Relaxed structures from a DFT study of the reaction O-H* + SiHMe(OEt)2 → O-SiHMe(OEt)* + EtOH (first ligand exchange) on amorphous SiO2 with 4.1 OH per nm²

They can include metastable forms and reference structures, such as a clean host or a free molecule. Learned potentials proposed many of the starting structures, and made any amorphous part.

A slab (C3H20O61Si30), relaxed in r2SCAN+rVV10 with the first 34 atoms held:
114
Lattice="12.0481 0 0 -0.1842 12.0409 0 0 0 30" pbc="T T F"
H 6.495 8.504 6
H 1.397 2.37 6.221
H 5.891 4.253 6.189
H 11.44 11.547 6.236
O 0.269 11.59 6.618
O 0.771 2.226 6.933
O 8.161 3.645 7.092
H 10.634 4.226 7.212
Si 6.606 3.958 7.436
Si 6.571 8.685 7.449
Si 0.771 0.764 7.654
O 7.192 10.182 7.744
H 2.94 4.14 7.884
Si 9.444 3.98 8.027
O 5.941 2.668 8.148
O 7.549 7.546 8.092
O 5.076 8.57 8.086
O 2.237 0.405 8.21
O 6.488 5.182 8.481
O 9.145 0.083 8.704
O 11.695 0.874 8.784
O 9.067 5.368 8.81
O 3.884 10.753 8.875
O 9.703 2.679 8.951
Si 7.654 6.183 8.968
Si 7.948 10.878 9
Si 3.326 0.06 9.346
Si 10.2 1.178 9.301
Si 4.285 9.267 9.312
O 8.806 9.659 9.647
O 2.968 8.441 9.835
O 6.863 11.426 10.101
O 5.329 9.28 10.562
O 2.308 11.819 10.685
Si 3.019 4.295 9.328
O 3.013 5.89 9.461
O 4.47 1.165 9.66
Si 5.367 2.514 9.669
O 4.387 3.747 9.99
O 1.81 3.584 10.143
O 7.321 6.416 10.536
Si 2.848 7.02 10.572
O 6.533 2.617 10.804
O 10.355 1.097 10.902
Si 9.195 9.471 11.216
O 1.402 6.781 11.274
O 11.732 3.283 11.542
O 10.679 9.996 11.509
O 4.13 7.03 11.579
Si 1.299 3.31 11.656
O 9 7.957 11.71
Si 7.108 11.492 11.705
O 9.045 3.182 11.771
Si 10.455 2.368 11.911
Si 4.961 8.401 11.911
O 7.97 0.861 12.042
Si 7.613 2.435 12.005
Si 7.656 7.08 11.966
Si 2.008 0.275 12.142
O 8.174 10.358 12.103
O 1.943 1.912 12.214
O 0.335 11.775 12.383
O 6.407 7.995 12.489
O 1.708 4.568 12.632
Si 1.181 6.117 12.744
O 5.863 11.331 12.725
O 3.971 9.262 12.849
Si 11.417 10.572 12.826
O 7.944 6.051 13.171
O 2.765 11.627 13.272
O 10.734 1.837 13.402
O 11.73 6.109 13.368
O 0.208 9.312 13.391
O 7.127 2.768 13.51
O 1.969 7.18 13.702
O 10.352 11.238 13.878
Si 3.371 10.276 13.958
Si 1.169 8.446 14.378
Si 5.955 11.287 14.377
Si 10.312 0.709 14.479
H 8.023 10.423 14.503
H 1.665 2.759 14.632
Si 8.259 6.468 14.727
O 9.727 7.187 14.743
O 8.768 0.999 14.844
O 6.239 0.739 14.948
Si 7.381 1.877 14.872
Si 11.208 6.569 14.865
O 2.283 9.496 14.881
O 7.138 10.276 14.858
O 4.574 10.687 14.937
H 7.048 8.346 15.134
H 3.63 4.055 15.415
O 7.131 7.409 15.366
O 0.172 7.725 15.437
H 2.19 5.067 15.511
O 8.374 5.117 15.63
C 1.82 2.948 15.695
O 11.255 0.843 15.772
C 2.669 4.173 15.917
H 9.294 4.968 15.923
O 11.086 5.305 15.864
H 7.529 3.741 16.041
H 11.742 4.577 15.981
H 2.297 2.064 16.131
O 7.263 2.805 16.165
O 0.525 3.135 16.313
Si 11.755 1.85 16.964
H 2.851 4.335 16.98
H 9.548 2.911 17.262
H 0.672 1.071 17.768
C 10.333 2.525 17.916
H 9.876 1.737 18.518
H 10.652 3.324 18.587

A slab (C3H20O61Si30), relaxed in r2SCAN+rVV10 with the first 34 atoms held:
114
Lattice="12.0481 0 0 -0.1842 12.0409 0 0 0 30" pbc="T T F"
H 6.495 8.504 6
H 1.397 2.37 6.221
H 5.891 4.253 6.189
H 11.44 11.547 6.236
O 0.269 11.59 6.618
O 0.771 2.226 6.933
O 8.161 3.645 7.092
H 10.634 4.226 7.212
Si 6.606 3.958 7.436
Si 6.571 8.685 7.449
Si 0.771 0.764 7.654
O 7.192 10.182 7.744
H 2.94 4.14 7.884
Si 9.444 3.98 8.027
O 5.941 2.668 8.148
O 7.549 7.546 8.092
O 5.076 8.57 8.086
O 2.237 0.405 8.21
O 6.488 5.182 8.481
O 9.145 0.083 8.704
O 11.695 0.874 8.784
O 9.067 5.368 8.81
O 3.884 10.753 8.875
O 9.703 2.679 8.951
Si 7.654 6.183 8.968
Si 7.948 10.878 9
Si 3.326 0.06 9.346
Si 10.2 1.178 9.301
Si 4.285 9.267 9.312
O 8.806 9.659 9.647
O 2.968 8.441 9.835
O 6.863 11.426 10.101
O 5.329 9.28 10.562
O 2.308 11.819 10.685
Si 3.021 4.292 9.326
O 3.028 5.889 9.439
O 4.469 1.164 9.66
Si 5.366 2.513 9.667
O 4.388 3.747 9.989
O 1.816 3.584 10.15
O 7.325 6.417 10.537
Si 2.853 7.012 10.554
O 6.529 2.616 10.803
O 10.35 1.102 10.902
O 1.397 6.762 11.231
Si 9.187 9.479 11.222
O 11.734 3.284 11.534
O 10.66 10.023 11.543
O 4.132 7.02 11.566
Si 1.302 3.306 11.664
O 9.001 7.963 11.715
Si 7.098 11.495 11.706
O 9.033 3.192 11.756
Si 10.446 2.383 11.899
Si 4.962 8.39 11.905
O 7.96 0.864 12.046
Si 7.606 2.439 12.005
Si 7.661 7.078 11.967
Si 2.007 0.273 12.142
O 8.16 10.359 12.107
O 1.946 1.909 12.225
O 0.332 11.782 12.395
O 6.405 7.984 12.49
O 1.709 4.571 12.63
Si 1.171 6.116 12.705
O 5.849 11.329 12.721
O 3.971 9.244 12.846
Si 11.399 10.6 12.859
O 7.953 6.046 13.169
O 11.716 6.113 13.317
O 2.76 11.605 13.266
O 10.706 1.87 13.396
O 0.168 9.33 13.436
O 7.116 2.779 13.509
O 1.953 7.196 13.648
O 10.367 11.288 13.932
Si 3.366 10.254 13.954
Si 1.151 8.432 14.369
Si 5.939 11.287 14.373
Si 10.288 0.772 14.498
H 8.019 10.466 14.553
Si 8.264 6.44 14.731
O 8.732 1.007 14.837
Si 11.218 6.515 14.835
O 9.739 7.14 14.765
O 6.204 0.743 14.933
Si 7.346 1.885 14.874
O 2.278 9.47 14.876
O 7.125 10.284 14.865
O 4.563 10.673 14.935
H 7.055 8.323 15.129
H 2.163 5.241 15.288
O 7.144 7.39 15.372
O 0.183 7.666 15.426
H 2.211 0.378 15.585
O 8.359 5.084 15.626
O 11.174 1.023 15.807
H 11.786 4.487 15.83
O 11.117 5.202 15.778
H 2.887 2.943 15.882
H 9.277 4.89 15.891
O 0.831 3.051 16.134
H 7.498 3.72 16.077
O 7.194 2.794 16.174
C 2.308 4.965 16.332
C 2.168 3.477 16.509
C 1.785 0.372 16.591
H 3.315 5.277 16.614
Si 0.373 1.554 16.704
H 1.267 11.397 16.811
H 1.595 5.511 16.951
H 2.588 0.614 17.29
H 2.363 3.201 17.552
H 11.929 1.718 18.09
